Relaxed point defects in Nb9VO25 (I-4)

Each is one defect in a periodic cell, named by the atoms that it adds and removes. Nearby atoms may have rearranged, and its site needn't be the most stable one. Unless it was free, the lattice is the bulk crystal's, which may come from another functional.

One interstitial H atom (HNb27O75V3, charge +1), loosely relaxed in r2SCAN:
106
Lattice="0 0 -11.4544 7.895 -7.895 -5.7272 -7.895 -7.895 -5.7272" pbc="T T T"
Nb 1.692 -12.34 -19.064
O -0.196 -11.423 -19.121
Nb -1.822 -10.639 -19.124
O 0.832 -13.963 -19.05
O -2.948 -12.286 -18.907
O 1.769 -11.804 -17.168
O 4.415 -10.702 -17.198
O -2.29 -10.337 -17.179
Nb -4.413 -9.446 -17.175
O 0.795 -9.075 -17.196
Nb 2.713 -9.707 -17.131
O -6.128 -8.902 -17.149
O 3.466 -8.058 -17.132
O 0.77 -13.935 -15.258
O -2.774 -12.353 -15.276
Nb 1.667 -12.334 -15.251
O -0.154 -11.337 -15.292
Nb -1.817 -10.63 -15.309
O 2.473 -10.206 -15.255
O -3.955 -9.712 -15.279
O -7.732 -7.888 -15.282
O 1.179 -7.085 -15.26
O 3.936 -6.098 -15.268
O -2.473 -5.571 -15.257
O -1.207 -8.694 -15.227
V 0 -7.888 -14.315
O 1.778 -11.809 -13.35
O 4.423 -10.703 -13.381
O -2.312 -10.387 -13.369
O 0.813 -9.075 -13.377
Nb -7.886 -7.887 -13.383
O -3.449 -7.749 -13.358
O 6.103 -7.003 -13.428
O -0.796 -6.693 -13.378
Nb 4.427 -6.256 -13.385
O 2.287 -5.464 -13.366
O -4.43 -5.112 -13.368
Nb 2.729 -9.726 -13.312
Nb -4.442 -9.579 -13.35
O -6.062 -8.737 -13.331
O 3.489 -8.066 -13.333
Nb -2.738 -6.083 -13.328
O -1.761 -3.981 -13.349
H 3.835 -3.91 -12.215
O 3.056 -3.571 -11.639
O -0.161 -11.36 -11.483
Nb -1.831 -10.649 -11.49
O -7.827 -7.902 -11.451
Nb 1.781 -5.219 -11.479
O 0.837 -13.977 -11.434
O -2.791 -12.352 -11.444
Nb 1.652 -12.34 -11.428
O 2.476 -10.196 -11.433
O -3.903 -9.688 -11.446
O -1.218 -8.709 -11.402
O 1.169 -7.087 -11.434
O 3.91 -6.181 -11.449
O -2.453 -5.586 -11.442
O 0.227 -4.318 -11.444
Nb -1.722 -3.451 -11.439
O -0.894 -1.796 -11.437
V -0.024 -7.909 -10.478
O 0.795 -9.089 -9.558
O -6.059 -8.716 -9.594
Nb 4.434 -6.213 -9.556
O 2.313 -5.362 -9.562
O -4.454 -5.127 -9.569
O 1.775 -11.816 -9.531
O 4.44 -10.677 -9.543
O -2.315 -10.438 -9.542
Nb 2.742 -9.718 -9.495
Nb -4.453 -9.569 -9.543
O 3.434 -8.047 -9.491
Nb 7.876 -7.883 -9.549
O -3.438 -7.747 -9.533
O 6.055 -7.108 -9.502
O -0.805 -6.711 -9.55
Nb -2.76 -6.072 -9.509
O -1.776 -3.979 -9.539
Nb 1.81 -5.13 -7.659
O 2.458 -10.206 -7.614
O -3.915 -9.623 -7.632
O -1.188 -8.728 -7.623
O -7.693 -7.901 -7.624
O 1.172 -7.069 -7.607
O 3.896 -6.118 -7.641
O -2.479 -5.571 -7.627
O 0.155 -4.4 -7.638
O 2.807 -3.47 -7.6
Nb -1.694 -3.437 -7.631
O -0.869 -1.786 -7.642
V -0.013 -7.891 -6.685
O 6.058 -7.078 -5.764
O -0.842 -6.721 -5.757
Nb 4.409 -6.206 -5.751
Nb 7.829 -7.901 -5.745
O -3.515 -7.691 -5.699
Nb -2.756 -6.007 -5.69
O 2.314 -5.418 -5.726
O -4.435 -5.071 -5.742
O -1.789 -3.969 -5.718
Nb 1.813 -5.138 -3.839
O 0.151 -4.424 -3.847
O 2.791 -3.464 -3.76
Nb -1.68 -3.443 -3.79
O -0.821 -1.816 -3.769

One interstitial H atom (HNb27O75V3, charge -1), loosely relaxed in r2SCAN:
106
Lattice="0 0 -11.4544 7.895 -7.895 -5.7272 -7.895 -7.895 -5.7272" pbc="T T T"
Nb 0.036 -15.67 -22.687
O 0.794 -13.974 -19.163
Nb 1.688 -12.33 -19.187
O -2.808 -12.331 -19.085
O -0.168 -11.375 -19.104
Nb -1.824 -10.646 -19.133
Nb 0.02 -15.766 -18.961
O 1.799 -11.8 -17.219
O 4.455 -10.652 -17.232
O -2.333 -10.369 -17.204
Nb 2.761 -9.726 -17.201
Nb -4.446 -9.534 -17.199
O 0.801 -9.087 -17.227
O -6.042 -8.617 -17.153
O 3.424 -8.035 -17.202
O 0.78 -13.945 -15.367
O -0.172 -11.361 -15.366
O -2.787 -12.361 -15.275
Nb 1.698 -12.331 -15.338
Nb -1.829 -10.652 -15.327
O 2.498 -10.178 -15.314
O -3.928 -9.672 -15.286
O 1.19 -7.069 -15.278
O 3.919 -6.115 -15.291
O -1.199 -8.717 -15.242
O -2.45 -5.59 -15.248
Nb 0.023 -15.755 -15.104
V 0 -7.882 -14.34
O 1.707 -11.649 -13.472
O 4.439 -10.682 -13.398
O -2.312 -10.404 -13.382
Nb 2.755 -9.721 -13.372
Nb -4.431 -9.572 -13.377
O 0.824 -9.033 -13.395
O 3.465 -8.036 -13.362
O 6.082 -7.064 -13.387
O -0.788 -6.701 -13.387
Nb 4.443 -6.226 -13.387
O 2.316 -5.407 -13.384
O -4.448 -5.151 -13.367
O -1.773 -3.997 -13.361
O 0.05 -15.696 -13.262
O -6.032 -8.666 -13.348
O -3.418 -7.755 -13.349
Nb -2.736 -6.073 -13.318
H 1.818 -13.784 -12.788
Nb 1.679 -12.454 -11.643
O -0.775 -1.832 -11.564
O -0.137 -11.387 -11.549
Nb -1.792 -10.657 -11.505
O 2.484 -10.258 -11.499
O -3.904 -9.679 -11.465
O 3.927 -6.111 -11.473
Nb 1.832 -5.134 -11.504
O 0.156 -4.462 -11.483
Nb -1.638 -3.403 -11.453
O 2.746 -3.411 -11.455
O -2.76 -12.36 -11.449
O -1.179 -8.718 -11.444
O 1.204 -7.082 -11.424
O -2.478 -5.591 -11.438
O 0.61 -13.9 -10.871
V 0.01 -7.899 -10.513
O 1.821 -11.823 -9.563
O 4.47 -10.664 -9.571
O -2.299 -10.388 -9.567
Nb 2.742 -9.766 -9.582
Nb -4.431 -9.566 -9.567
O 0.807 -9.097 -9.591
O 3.441 -8.075 -9.584
O -0.797 -6.708 -9.572
Nb 4.435 -6.246 -9.566
O 2.323 -5.404 -9.568
O -4.438 -5.101 -9.554
O -6.048 -8.683 -9.543
O -3.441 -7.725 -9.538
O 6.061 -7.11 -9.521
Nb -2.72 -6.063 -9.513
O -1.756 -3.933 -9.546
O -0.115 -0.389 -9.458
O 2.472 -10.216 -7.675
O 3.918 -6.124 -7.657
Nb 1.822 -5.155 -7.688
O 0.157 -4.453 -7.676
O -3.921 -9.652 -7.648
O -1.192 -8.712 -7.628
O 1.199 -7.085 -7.622
O -2.48 -5.58 -7.625
Nb -1.668 -3.446 -7.606
O 2.771 -3.44 -7.631
O -0.815 -1.858 -7.463
V 0 -7.899 -6.697
O -0.805 -6.714 -5.761
O 2.324 -5.393 -5.752
O -3.454 -7.717 -5.702
O 6.032 -7.143 -5.715
Nb 4.44 -6.23 -5.749
Nb -2.74 -6.045 -5.678
O -4.392 -5.034 -5.677
O -1.757 -3.987 -5.703
O -0.031 -0.079 -5.67
Nb 1.832 -5.15 -3.868
O 0.176 -4.423 -3.85
Nb -1.654 -3.437 -3.785
O 2.795 -3.438 -3.807
O -0.779 -1.824 -3.701

One interstitial H atom (HNb27O75V3, atomic moments summing to 0.5 μB), loosely relaxed in r2SCAN:
106
Lattice="0 0 -11.4544 7.895 -7.895 -5.7272 -7.895 -7.895 -5.7272" pbc="T T T"
O 0.762 -13.932 -19.194
O -2.789 -12.335 -19.08
Nb 1.689 -12.317 -19.107
O -0.167 -11.34 -19.099
Nb -1.829 -10.631 -19.128
Nb 0.01 -15.739 -18.953
O 1.782 -11.81 -17.202
O 4.459 -10.636 -17.198
O -2.331 -10.368 -17.194
Nb 2.743 -9.708 -17.153
Nb -4.456 -9.553 -17.194
O 0.802 -9.086 -17.216
O -6.049 -8.64 -17.17
O 3.435 -8.037 -17.162
Nb 7.878 -7.887 -17.006
O 0.759 -13.931 -15.36
O -2.766 -12.339 -15.266
Nb 1.667 -12.338 -15.286
O -0.156 -11.321 -15.299
Nb -1.824 -10.619 -15.312
O 2.469 -10.218 -15.27
O -3.929 -9.664 -15.278
O -1.201 -8.682 -15.252
O 3.909 -6.106 -15.281
O -2.472 -5.58 -15.262
O 1.195 -7.082 -15.247
Nb -0.007 -15.781 -15.108
V 0.002 -7.892 -14.319
O 1.763 -11.879 -13.356
O 4.429 -10.682 -13.386
O -2.322 -10.379 -13.378
Nb -4.452 -9.559 -13.375
O 0.8 -9.097 -13.399
O -6.046 -8.638 -13.351
O 6.062 -7.077 -13.411
O -0.795 -6.697 -13.381
Nb 4.438 -6.209 -13.381
O 2.312 -5.403 -13.376
O -4.47 -5.144 -13.402
O -1.805 -3.989 -13.37
O 0.106 -15.632 -13.297
Nb 2.743 -9.716 -13.338
O 3.452 -8.05 -13.339
O -3.43 -7.742 -13.341
Nb -2.728 -6.075 -13.328
O -0.765 -1.838 -11.623
O -0.157 -11.333 -11.495
Nb -1.81 -10.618 -11.494
O 2.475 -10.2 -11.457
O -3.926 -9.673 -11.462
O 3.931 -6.104 -11.463
O -2.491 -5.562 -11.451
Nb 1.818 -5.141 -11.493
O 0.144 -4.462 -11.48
Nb -1.669 -3.427 -11.463
Nb 1.688 -12.353 -11.432
O -2.762 -12.347 -11.436
O -1.197 -8.686 -11.429
O 7.879 -7.894 -11.409
O 1.196 -7.087 -11.424
O 2.742 -3.421 -11.445
O 0.764 -13.946 -11.207
V -0.005 -7.877 -10.495
O 4.451 -10.643 -9.572
O -2.317 -10.374 -9.558
Nb -4.45 -9.56 -9.562
O 0.796 -9.071 -9.56
O -6.062 -8.673 -9.567
O -0.809 -6.675 -9.575
Nb 4.442 -6.205 -9.557
O 2.321 -5.396 -9.558
O -4.451 -5.101 -9.597
O -1.763 -3.91 -9.551
O 1.769 -11.757 -9.546
Nb 2.727 -9.701 -9.528
O 3.436 -8.032 -9.54
O -3.445 -7.724 -9.537
O 6.048 -7.113 -9.516
Nb -2.749 -6.055 -9.516
O -0.076 -0.313 -9.484
Nb 1.812 -5.143 -7.676
O 0.142 -4.448 -7.664
O 2.49 -10.206 -7.635
O -3.935 -9.661 -7.645
O -1.2 -8.691 -7.614
O 1.194 -7.084 -7.621
H -5.361 -6.768 -7.649
O 3.919 -6.1 -7.641
O -2.508 -5.562 -7.629
Nb -1.675 -3.424 -7.616
O 2.747 -3.425 -7.628
O -0.819 -1.826 -7.493
V 0.003 -7.893 -6.692
O -0.792 -6.688 -5.759
O -3.44 -7.726 -5.714
O 6.052 -7.112 -5.712
Nb 4.438 -6.198 -5.739
Nb -2.716 -6.07 -5.695
O 2.315 -5.398 -5.741
O -4.447 -5.104 -5.691
O -1.784 -3.972 -5.712
Nb 1.813 -5.141 -3.856
O 0.149 -4.434 -3.84
Nb -1.69 -3.438 -3.804
O 2.763 -3.432 -3.807
O -0.785 -1.824 -3.718
